Relaxed surfaces of ThPaBiO6 (Imm2)

Miller indices refer to the conventional cell with roughly a = 3.9 Å, b = 5.5 Å, c = 11.8 Å. A slab's termination, or an adsorbate's site, needn't be the most stable one. Unless it was free, the lattice is the bulk crystal's, which may come from another functional.

A (110) slab (4 Bi, 24 O, 4 Pa and 4 Th atoms), relaxed in r2SCAN:
36
Lattice="6.7315 0 0 -3.3139 5.8593 0 0 0 26.9273" pbc="T T F"
O -1.088 5.511 7.845
O -0.866 2.075 7.904
O 2.051 4.089 7.885
Th 0.007 0.011 8.633
Pa 0.043 3.912 8.665
Bi 3.43 2.002 8.765
O 1.214 1.949 9.486
O 4.51 3.877 9.506
O 4.428 0.028 9.557
O 6.633 0.057 11.008
O 3.465 1.953 11.036
O 0.103 3.932 10.976
Bi -2.186 3.885 11.801
Pa 4.497 0.016 11.854
Th 1.156 1.953 11.857
O 2.426 0.071 12.545
O 2.195 3.988 12.646
O 5.62 1.866 12.694
O 4.575 0.073 14.234
O 1.042 2.01 14.281
O 4.565 3.737 14.382
Bi 2.288 0.015 15.127
Pa -1.1 1.962 15.073
Th 2.301 3.916 15.071
O 6.648 0.083 15.919
O 3.438 1.907 15.892
O 0.061 3.859 15.951
O 2.278 0.05 17.422
O 5.587 2.016 17.371
O 2.333 3.868 17.441
Bi 3.378 1.913 18.162
Th 0.009 0.014 18.294
Pa 0.048 3.92 18.262
O 0.883 2.086 19.042
O 1.2 5.616 19.023
O -1.9 4.118 19.083

A (013) slab (4 Bi, 24 O, 4 Pa and 4 Th atoms), relaxed in r2SCAN with the first 18 atoms held:
36
Lattice="3.9246 0 0 1.9623 10.1332 0 0 0 26.9496" pbc="T T F"
O 1.962 7.983 10.985
O 3.925 4.436 11.118
O 1.962 1.231 11.157
Pa 3.925 2.312 11.868
Bi 1.962 5.662 11.907
Th 3.925 9.056 11.885
O 3.925 0.135 12.586
O 1.962 3.349 12.642
O 3.925 6.823 12.79
O 3.925 2.381 14.159
O 1.962 5.762 14.332
O 3.925 8.967 14.293
Pa 3.925 6.843 15.043
Bi 3.925 0.06 15.082
Th 1.962 3.453 15.06
O 3.925 4.666 15.761
O 1.962 7.88 15.816
O 1.962 1.221 15.965
O 1.962 9.786 7.896
O 1.962 3.514 8.034
O 3.925 6.873 7.965
Th 3.925 4.576 8.72
Pa 1.962 7.947 8.738
Bi 1.962 1.17 8.773
O 1.962 5.791 9.484
O 3.925 2.18 9.609
O 3.925 9.003 9.552
O 3.925 6.903 17.314
O 3.925 0.083 17.377
O 1.962 3.346 17.457
Pa 1.962 1.241 18.178
Bi 3.925 4.753 18.221
Th 1.962 8.029 18.206
O 3.925 9.246 18.941
O 3.925 1.983 19.015
O 1.962 5.871 18.952

A (015) slab (5 Bi, 30 O, 5 Pa and 5 Th atoms), relaxed in r2SCAN with the first 15 atoms held:
45
Lattice="3.9246 0 0 1.9623 15.0039 0 0 0 26.5413" pbc="T T F"
O 3.925 14.683 11.673
Th 3.925 10.196 11.87
O 3.925 5.519 12.098
O 1.962 11.529 12.299
Bi 1.962 6.884 12.61
O 1.962 2.394 12.815
O 3.925 8.205 13.228
Pa 3.925 3.601 13.281
O 1.962 14.057 13.362
O 1.962 4.779 13.817
Th 1.962 0.292 14.015
O 3.925 10.619 14.242
O 3.925 1.626 14.443
Bi 1.962 11.984 14.754
O 1.962 7.494 14.959
O 1.962 9.744 7.703
Bi 3.925 11.554 8.438
O 3.925 7.159 8.538
Pa 1.962 8.318 9.025
O 1.962 12.549 8.974
O 1.962 3.924 9.231
O 3.925 9.69 9.575
Th 3.925 5.058 9.741
O 3.925 0.373 10.007
O 1.962 6.439 10.246
Bi 1.962 1.756 10.475
O 3.925 12.298 10.599
Pa 1.962 13.529 11.047
O 3.925 3.058 11.158
O 1.962 8.931 11.265
Pa 3.925 8.665 15.437
O 3.925 13.321 15.406
O 3.925 4.111 15.503
O 1.962 9.852 16.003
Th 1.962 5.398 16.114
O 1.962 0.718 16.413
O 3.925 6.69 16.545
Bi 3.925 2.245 16.829
O 1.962 12.486 17.016
O 1.962 3.489 17.343
Pa 3.925 13.849 17.548
O 3.925 9.421 17.715
Th 1.962 10.616 18.149
O 1.962 14.714 18.213
O 3.925 11.973 18.759
